Relaxed structures: amorphous C63B20N17 at 2.877 g/cm³

A learned potential made each cell by melting and quenching, and DFT then relaxed it at 0 K.

A cell of the glass, at a fixed density (B19C62N17), relaxed in r2SCAN+rVV10:
98
Lattice="8.8186 0 0 0 8.8186 0 0 0 8.8186" pbc="T T T"
C 0.789 1.467 0.113
C 6.882 1.331 0.199
C 3.543 4.565 0.157
C 7.732 4.897 0.204
N 3.569 0.326 0.629
N 5.763 2.317 0.599
C 1.407 3.729 0.64
N 2.257 4.762 0.607
C 4.397 5.716 0.579
C 6.642 7.761 0.604
C 7.859 3.54 0.697
N 1.164 7.243 0.938
B 2.144 6.154 1.032
N 3.432 6.622 1.13
C 6.966 0.25 1.243
B 4.705 1.366 1.252
C 7.936 5.772 1.32
C 6.926 6.714 1.515
C 1.117 1.165 1.565
C 0.237 3.649 1.59
B 6.522 3.16 1.695
B 3.731 7.936 1.672
B 2.708 0.947 1.823
B 5.415 5.545 1.767
B 1.208 8.249 2.089
C 5.718 0.49 2.22
N 3.738 1.96 2.242
B 8.217 0.379 2.304
C 0.603 2.425 2.415
N 5.836 4.368 2.466
B 8.577 4.938 2.483
C 5.959 6.789 2.628
C 5.054 8.003 2.608
N 2.588 8.338 2.748
N 0.014 8.017 2.917
C 8.234 1.735 3.075
C 6.927 2.45 3.062
C 1.688 2.942 3.33
C 5.856 1.437 3.425
C 7.081 4.834 3.408
C 1.011 5.305 3.351
C 4.401 2.167 3.495
C 2.027 4.27 3.48
B 4.67 3.807 3.629
C 6.527 6.215 3.875
C 3.348 4.644 3.976
C 4.483 8.073 3.969
C 0.121 7.442 4.087
C 3.155 8.154 4.084
C 7.095 3.542 4.186
C 1.057 6.361 4.207
C 2.193 1.946 4.265
C 8.557 1.693 4.526
N 3.505 1.775 4.607
C 6.182 0.921 4.827
C 1.15 1.23 4.78
N 8.263 3.131 4.872
C 3.248 5.576 4.979
C 6.423 7.015 5.009
C 5.451 8.265 5.04
B 5.662 3.578 5.14
C 7.626 0.74 5.231
C 2.018 6.405 5.328
B 8.186 8.074 5.264
C 2.462 7.924 5.497
C 1.297 0.13 5.675
C 5.602 2.093 5.746
B 4.109 1.428 5.997
C 4.236 5.62 6.008
N 7.413 7.052 6.027
B 8.702 3.46 6.244
C 5.336 4.74 6.168
C 4.729 8.612 6.337
N 0.786 4.428 6.547
B 1.21 5.717 6.591
C 7.952 1.017 6.687
C 0.464 0.314 6.803
C 3.439 7.887 6.771
C 6.181 2.227 7.046
C 4.073 6.56 7.012
N 7.984 2.45 7.129
B 7.935 6.376 7.144
N 3.17 1.473 7.179
C 5.695 8.606 7.425
C 5.883 4.963 7.545
C 6.611 0.885 7.598
N 0.509 6.668 7.57
N 7.257 5.292 7.798
B 2.913 0.183 7.947
C 2.883 2.569 7.923
C 1.083 0.167 8.114
B 5.44 3.217 8.09
C 5.062 6.262 8.094
C 3.889 3.503 8.197
C 5.827 7.556 8.332
C 0.866 7.624 8.523
B 8.139 2.234 8.655
C 1.708 2.617 8.689

A cell of the glass, at a fixed density (B19C62N17), relaxed in r2SCAN+rVV10:
98
Lattice="8.8186 0 0 0 8.8186 0 0 0 8.8186" pbc="T T T"
N 5.972 4.012 0.294
C 6.551 7.902 0.35
C 4.178 1.937 0.508
B 0.883 2.532 0.473
C 6.766 5.315 0.542
C 3.93 5.378 0.527
C 1.417 1.031 0.777
C 4.564 6.704 0.759
C 4.634 0.68 0.886
B 7.389 1.128 0.944
B 7.262 3.336 0.991
C 6.043 6.622 1.019
C 2.652 5.263 1.172
B 4.78 4.173 1.258
C 2.386 3.929 1.438
C 2.377 7.711 1.443
N 7.149 8.675 1.406
C 3.574 2.886 1.54
C 1.017 3.71 1.53
C 1.866 6.35 1.613
C 7.537 4.646 1.733
C 1.56 0.142 1.802
N 7.075 2.17 1.802
C 0.164 4.783 1.849
B 3.894 7.526 1.898
C 4.716 0.233 2.207
C 0.623 6.082 2.17
C 6.134 6.882 2.521
N 5.303 4.506 2.632
B 6.244 8.698 2.595
C 3.346 2.087 2.925
C 6.652 4.451 2.907
N 1.011 0.405 3.043
C 8.683 6.997 2.985
C 4.8 7.098 3.035
B 7.352 1.952 3.185
C 3.93 0.86 3.268
C 7.29 6.827 3.342
C 0.364 8.186 3.648
N 8.611 2.562 3.675
B 4.377 4.482 3.713
N 6.649 0.787 3.771
N 3.033 5.007 3.814
C 0.971 1.685 3.904
C 2.314 2.535 3.943
B 1.942 4.092 4.003
C 7.026 4.062 4.173
C 4.383 7.289 4.393
C 3.726 8.768 4.447
B 3.023 6.265 4.486
C 8.395 3.66 4.642
N 0.71 4.552 4.569
C 6.923 6.801 4.686
B 6.091 0.748 5.04
N 4.785 4.008 4.969
C 0.074 8.626 4.959
C 0.428 1.143 5.159
C 6.096 3.771 5.229
B 0.62 5.815 5.209
N 1.856 6.619 5.202
C 5.65 6.959 5.195
C 2.914 2.525 5.354
C 2.984 0.088 5.63
C 7.956 6.468 5.734
C 3.747 3.61 5.84
C 8.34 7.894 5.98
C 2.72 1.376 6.185
C 8.627 1.872 6.179
C 8.135 3.27 6.161
B 2.254 7.588 6.217
N 5.731 0.75 6.281
C 6.619 3.382 6.422
C 5.728 6.485 6.516
C 6.992 6.055 6.859
C 3.538 4.204 7.066
C 8.237 1.083 7.242
C 8.16 8.53 7.16
C 4.638 6.458 7.414
C 5.333 0.913 7.508
C 2.256 1.518 7.506
B 2.088 3.932 7.493
N 1.033 4.829 7.523
N 1.94 7.238 7.532
B 8.507 4.146 7.574
B 5.763 3.347 7.771
C 4.076 5.274 7.834
B 0.997 6.218 7.854
N 1.721 2.653 7.955
C 4.898 2.152 8.081
C 7.595 5.462 8.102
B 7.774 7.658 8.288
C 7.876 1.678 8.416
C 4.297 7.537 8.359
C 2.206 0.565 8.518
N 8.569 6.5 8.452
B 2.722 7.948 8.603
C 5.26 8.68 8.59
N 8.238 3.001 8.67

A cell of the glass, at a fixed density (B21C64N17), relaxed in r2SCAN+rVV10:
102
Lattice="8.9301 0 0 0 8.9301 0 0 0 8.9301" pbc="T T T"
C 8.524 2.634 0.081
C 4.242 3.611 0.057
C 5.337 7.875 0.25
C 4.962 0.289 0.254
C 1.978 3.061 0.429
C 8.057 4.048 0.387
C 3.672 0.962 0.503
B 0.207 7.686 0.634
C 2.666 8.82 0.563
C 6.008 1.202 0.67
C 5.893 5.702 0.703
C 4.904 6.677 0.879
C 1.444 5.341 1.285
C 8.051 8.387 1.343
C 7.267 0.72 1.407
C 8.275 1.911 1.407
C 7.236 3.981 1.491
C 6.039 4.641 1.536
C 1.174 6.814 1.579
B 2.492 7.794 1.633
B 4.729 1.352 1.712
B 4.65 4.012 1.761
C 1.569 2.966 1.937
C 4.062 6.345 1.97
C 0.601 1.769 2.12
C 7.466 2.831 2.223
C 1.022 4.404 2.189
C 4.364 2.655 2.526
N 3.957 5.163 2.471
N 3.597 7.445 2.747
C 0.767 0.639 2.85
C 8.624 8.366 2.754
N 5.232 0.45 2.914
C 6.716 0.797 2.913
C 0.385 7.032 2.938
B 2.8 2.774 2.967
B 5.035 7.967 3.079
C 6.766 2.277 3.213
N 0.107 4.703 3.287
C 8.361 5.938 3.251
B 5.494 3.074 3.548
C 1.96 0.498 3.658
N 2.898 1.407 3.68
N 7.112 6.12 3.703
C 7.463 8.644 3.685
B 4.43 1.436 3.863
C 6.425 7.479 3.873
N 2.755 3.866 4.025
B 3.853 4.862 4.036
C 1.302 6.996 4.14
B 2.886 7.005 4.066
B 8.862 3.83 4.493
N 5.237 4.215 4.461
C 2.047 8.272 4.475
B 6.538 5.147 4.765
N 3.675 6.078 4.856
B 7.897 0.223 5.096
C 0.938 2.933 5.179
C 2.317 3.337 5.181
N 7.574 4.122 5.179
C 5.27 1.657 5.415
C 6.022 7.58 5.491
C 6.769 1.194 5.715
C 0.863 6.802 5.657
B 4.824 3.272 5.755
C 1.463 8.371 5.826
C 0.304 0.394 5.992
N 6.566 6.228 5.971
C 4.691 8.133 5.993
C 4.454 0.634 6.063
N 3.283 3.22 6.141
C 6.867 8.645 6.138
C 0.388 1.953 6.192
C 7.15 3.463 6.254
C 3.258 6.17 6.273
B 8.313 6.372 6.332
C 7.779 2.169 6.517
C 1.82 5.942 6.505
C 3.612 7.555 6.588
N 3.29 0.876 6.651
C 5.885 3.88 6.903
C 2.592 8.593 6.932
B 2.857 2.227 7.202
B 5.815 5.508 7.161
N 1.289 2.196 7.339
B 8.766 8.597 7.304
B 4.134 5.501 7.398
N 7.397 8.289 7.428
C 8.795 5.491 7.486
C 1.279 5.273 7.577
B 7.514 2.13 7.984
C 5.444 3.221 8.166
N 0.723 8.114 8.302
C 1.995 8.53 8.298
C 6.155 2.167 8.545
C 0.932 2.562 8.518
N 3.503 4.779 8.492
C 7.919 5.135 8.461
B 6.701 7.537 8.495
C 6.768 5.978 8.572
C 3.266 2.42 8.811
C 2.059 4.71 8.869
